Relaxed point defects in LaTaO4 (P21/c)

Each is one defect in a periodic cell, named by the atoms that it adds and removes. Nearby atoms may have rearranged, and its site needn't be the most stable one. Unless it was free, the lattice is the bulk crystal's, which may come from another functional.

W in place of one Ta atom (La8O32Ta7W, charge +1), loosely relaxed in HSE06:
48
Lattice="7.6699 -5.5755 0.0128 -7.6699 -5.5755 -0.0128 1.5587 -5.5755 -7.6648" pbc="T T T"
O -1.057 -9.299 -7.274
O 6.595 -9.314 -7.254
La 0.17 -12.683 -6.934
La 0.237 -7.123 -6.931
O -5.05 -11.19 -6.612
O 2.675 -11.22 -6.602
O 2.212 -8.27 -6.384
O 2.228 -13.791 -6.334
W 3.795 -12.633 -6.154
Ta 3.806 -7.055 -6.161
O -2.213 -11.602 -6.045
O 5.371 -11.626 -6.019
O -3.092 -8.731 -5.514
Ta -1.441 -9.841 -5.351
O 4.54 -8.813 -5.444
Ta 6.2 -9.83 -5.323
O 0.145 -11.037 -5.16
O 0.093 -5.491 -5.152
O -0.26 -8.413 -4.884
O 7.386 -8.415 -4.874
La 2.122 -9.867 -4.567
La 2.074 -4.325 -4.576
O 3.381 -12.135 -4.283
O 3.389 -6.512 -4.225
O -1.85 -10.208 -3.453
O -1.841 -4.654 -3.439
La -0.541 -12.407 -3.083
La -0.556 -6.854 -3.071
O -5.831 -8.322 -2.8
O 1.843 -8.316 -2.744
O 1.44 -11.249 -2.558
O 1.423 -5.674 -2.541
Ta -4.637 -6.897 -2.327
Ta 3.04 -6.873 -2.345
O -2.984 -7.912 -2.223
O 4.663 -7.913 -2.174
O -3.894 -5.137 -1.651
O 3.77 -5.14 -1.603
Ta -2.246 -9.683 -1.516
Ta -2.242 -4.108 -1.514
O -0.653 -8.469 -1.269
O -0.647 -2.892 -1.316
O 6.621 -5.529 -1.051
O -1.051 -5.532 -1.039
La 1.328 -9.65 -0.757
La 1.336 -4.042 -0.772
O -5.054 -7.423 -0.423
O 2.602 -7.415 -0.324

W in place of one Ta atom (La8O32Ta7W, atomic moments summing to 1 μB), loosely relaxed in HSE06:
48
Lattice="7.6699 -5.5755 0.0128 -7.6699 -5.5755 -0.0128 1.5587 -5.5755 -7.6648" pbc="T T T"
O -1.032 -9.307 -7.285
O 6.609 -9.309 -7.251
La 0.207 -12.646 -6.927
La 0.233 -7.127 -6.935
O -5.05 -11.18 -6.636
O 2.583 -11.185 -6.629
O 2.198 -8.261 -6.374
O 2.217 -13.786 -6.335
W 3.778 -12.601 -6.127
O -2.208 -11.615 -6.057
Ta 3.792 -7.048 -6.139
O 5.381 -11.64 -6.034
O -3.11 -8.827 -5.524
O 4.539 -8.826 -5.462
Ta -1.489 -9.839 -5.359
Ta 6.211 -9.821 -5.336
O 0.101 -5.488 -5.166
O 0.133 -11.058 -5.129
O -0.294 -8.41 -4.896
O 7.38 -8.408 -4.869
La 2.095 -9.886 -4.587
La 2.107 -4.333 -4.577
O 3.375 -12.104 -4.227
O 3.388 -6.504 -4.24
O -1.841 -4.661 -3.451
O -1.839 -10.206 -3.437
La -0.55 -12.393 -3.08
La -0.544 -6.852 -3.083
O -5.836 -8.31 -2.809
O 1.827 -8.309 -2.793
O 1.415 -5.656 -2.573
O 1.421 -11.238 -2.524
Ta -4.65 -6.883 -2.32
Ta 3.011 -6.886 -2.295
O -2.981 -7.895 -2.191
O 4.67 -7.906 -2.194
O -3.901 -5.115 -1.638
O 3.761 -5.106 -1.63
Ta -2.245 -9.673 -1.524
Ta -2.24 -4.099 -1.53
O -0.637 -8.471 -1.281
O -0.64 -2.893 -1.323
O -1.06 -5.54 -1.068
O 6.592 -5.541 -1.039
La 1.338 -4.059 -0.764
La 1.364 -9.604 -0.744
O -5.066 -7.436 -0.413
O 2.561 -7.384 -0.424

W in place of one Ta atom (La8O32Ta7W, charge -1, atomic moments summing to 1.9 μB), loosely relaxed in HSE06:
48
Lattice="7.6699 -5.5755 0.0128 -7.6699 -5.5755 -0.0128 1.5587 -5.5755 -7.6648" pbc="T T T"
O -1.026 -9.298 -7.271
O 6.62 -9.304 -7.259
La 0.247 -12.684 -6.915
La 0.234 -7.118 -6.92
O -5.045 -11.192 -6.651
O 2.602 -11.196 -6.631
O 2.17 -13.868 -6.385
O 2.194 -8.272 -6.352
W 3.794 -12.638 -6.119
Ta 3.789 -7.051 -6.128
O -2.201 -11.626 -6.048
O 5.442 -11.605 -5.936
O -3.117 -8.869 -5.525
O 4.543 -8.835 -5.455
Ta -1.475 -9.849 -5.374
Ta 6.207 -9.846 -5.371
O 0.146 -5.471 -5.158
O 0.144 -11.062 -5.129
O -0.302 -8.408 -4.883
O 7.382 -8.402 -4.861
La 2.125 -9.923 -4.583
La 2.116 -4.298 -4.585
O 3.391 -6.496 -4.25
O 3.374 -12.102 -4.166
O -1.828 -10.221 -3.437
O -1.799 -4.622 -3.42
La -0.548 -12.42 -3.077
La -0.559 -6.828 -3.1
O -5.844 -8.321 -2.788
O 1.844 -8.326 -2.82
O 1.406 -5.666 -2.565
O 1.404 -11.24 -2.5
Ta -4.658 -6.874 -2.32
Ta 3.003 -6.895 -2.282
O -2.985 -7.897 -2.178
O 4.688 -7.898 -2.201
O 3.756 -5.086 -1.655
O -3.9 -5.098 -1.627
Ta -2.241 -9.673 -1.545
Ta -2.231 -4.096 -1.543
O -0.632 -8.473 -1.324
O -0.631 -2.889 -1.292
O -1.065 -5.542 -1.052
O 6.575 -5.551 -1.032
La 1.364 -9.581 -0.732
La 1.345 -4.068 -0.746
O 2.59 -7.381 -0.462
O -5.063 -7.452 -0.395

W in place of one Ta atom (La8O32Ta7W, charge -2, atomic moments summing to 2.8 μB), relaxed in HSE06:
48
Lattice="7.6699 -5.5755 0.0128 -7.6699 -5.5755 -0.0128 1.5587 -5.5755 -7.6648" pbc="T T T"
O -1.033 -9.304 -7.265
O 6.641 -9.266 -7.264
La 0.282 -12.658 -6.893
La 0.211 -7.108 -6.901
O -5.039 -11.194 -6.663
O 2.541 -11.131 -6.654
O 2.12 -13.937 -6.439
O 2.189 -8.25 -6.33
W 3.769 -12.688 -6.123
O -2.183 -11.638 -6.052
Ta 3.793 -7.043 -6.123
O 5.466 -11.521 -5.976
O -3.142 -8.963 -5.471
Ta -1.485 -9.855 -5.37
Ta 6.202 -9.853 -5.393
O 4.551 -8.805 -5.432
O 0.147 -11.069 -5.094
O 0.174 -5.456 -5.146
O -0.332 -8.39 -4.884
O 7.407 -8.384 -4.854
La 2.156 -9.959 -4.617
La 2.135 -4.263 -4.597
O 3.399 -6.468 -4.251
O 3.378 -12.133 -4.159
O -1.808 -10.244 -3.419
O -1.803 -4.612 -3.422
La -0.543 -12.435 -3.08
La -0.566 -6.812 -3.113
O 1.86 -8.331 -2.854
O -5.85 -8.322 -2.776
O 1.404 -5.672 -2.554
O 1.403 -11.248 -2.495
Ta -4.663 -6.879 -2.319
Ta 2.994 -6.897 -2.287
O -2.988 -7.904 -2.182
O 4.698 -7.89 -2.202
O -3.907 -5.091 -1.628
O 3.762 -5.084 -1.646
Ta -2.234 -9.67 -1.545
Ta -2.232 -4.094 -1.547
O -0.623 -8.473 -1.363
O -0.633 -2.896 -1.272
O -1.088 -5.553 -1.073
O 6.574 -5.55 -1.009
La 1.364 -9.58 -0.737
La 1.357 -4.088 -0.712
O 2.575 -7.391 -0.48
O -5.056 -7.462 -0.385

W in place of one Ta atom (La8O32Ta7W, charge -3), loosely relaxed in HSE06:
48
Lattice="7.6699 -5.5755 0.0128 -7.6699 -5.5755 -0.0128 1.5587 -5.5755 -7.6648" pbc="T T T"
O -1.009 -9.326 -7.266
O 6.62 -9.331 -7.269
La 0.226 -12.694 -6.914
La 0.205 -7.137 -6.919
O -5.045 -11.19 -6.676
O 2.556 -11.211 -6.662
O 2.109 -13.923 -6.428
O 2.161 -8.287 -6.337
W 3.773 -12.671 -6.112
Ta 3.767 -7.066 -6.123
O -2.205 -11.663 -6.028
O 5.403 -11.627 -5.862
O -3.124 -8.909 -5.587
O 4.522 -8.863 -5.472
Ta -1.488 -9.867 -5.391
Ta 6.194 -9.875 -5.4
O 0.156 -5.485 -5.161
O 0.16 -11.097 -5.106
O -0.34 -8.401 -4.875
O 7.376 -8.403 -4.848
La 2.15 -9.989 -4.591
La 2.116 -4.28 -4.594
O 3.375 -6.498 -4.27
O 3.368 -12.194 -4.15
O -1.836 -10.227 -3.431
O -1.788 -4.594 -3.405
La -0.555 -12.422 -3.077
La -0.597 -6.82 -3.116
O 1.852 -8.348 -2.856
O -5.866 -8.336 -2.791
O 1.361 -5.652 -2.59
O 1.376 -11.227 -2.494
Ta -4.67 -6.874 -2.311
Ta 2.979 -6.886 -2.278
O -2.985 -7.881 -2.127
O 4.68 -7.88 -2.146
O 3.735 -5.049 -1.692
Ta -2.243 -9.673 -1.567
O -3.907 -5.077 -1.648
Ta -2.232 -4.091 -1.558
O -0.613 -8.48 -1.35
O -0.615 -2.888 -1.278
O -1.076 -5.561 -1.047
O 6.545 -5.579 -1.011
La 1.398 -9.543 -0.72
La 1.346 -4.091 -0.738
O 2.559 -7.302 -0.473
O -5.087 -7.468 -0.383
